Relaxed surfaces of Hf2Te (P63/mmc)

Miller indices refer to the conventional cell with roughly a = 3.5 Å, c = 12.8 Å. A slab's termination, or an adsorbate's site, needn't be the most stable one. Unless it was free, the lattice is the bulk crystal's, which may come from another functional.

A (0001) slab (8 Hf and 4 Te atoms), relaxed in r2SCAN+rVV10:
12
Lattice="3.5407 0 0 0 6.1327 0 0 0 27.8294" pbc="T T F"
Te 0 0.078 7.579
Hf 1.77 5.048 9.528
Hf 0 2.079 9.595
Hf 1.77 0.989 11.823
Hf 0 4.089 11.832
Te 1.77 3.049 13.902
Te 0 6.115 13.927
Hf 1.77 1.023 15.997
Hf 0 4.055 16.007
Hf 1.77 5.145 18.234
Hf 0 1.982 18.301
Te 1.77 3.145 20.25

A (0001) slab (4 Hf and 2 Te atoms), relaxed in r2SCAN+rVV10 with the first 2 atoms held:
6
Lattice="3.5407 0 0 -1.7704 3.0664 0 0 0 25.7485" pbc="T T F"
Hf 1.77 1.022 11.834
Te 0 0 13.915
Te 0 0 7.437
Hf 0 2.044 9.521
Hf 1.77 1.022 16.006
Hf 0 2.044 18.238
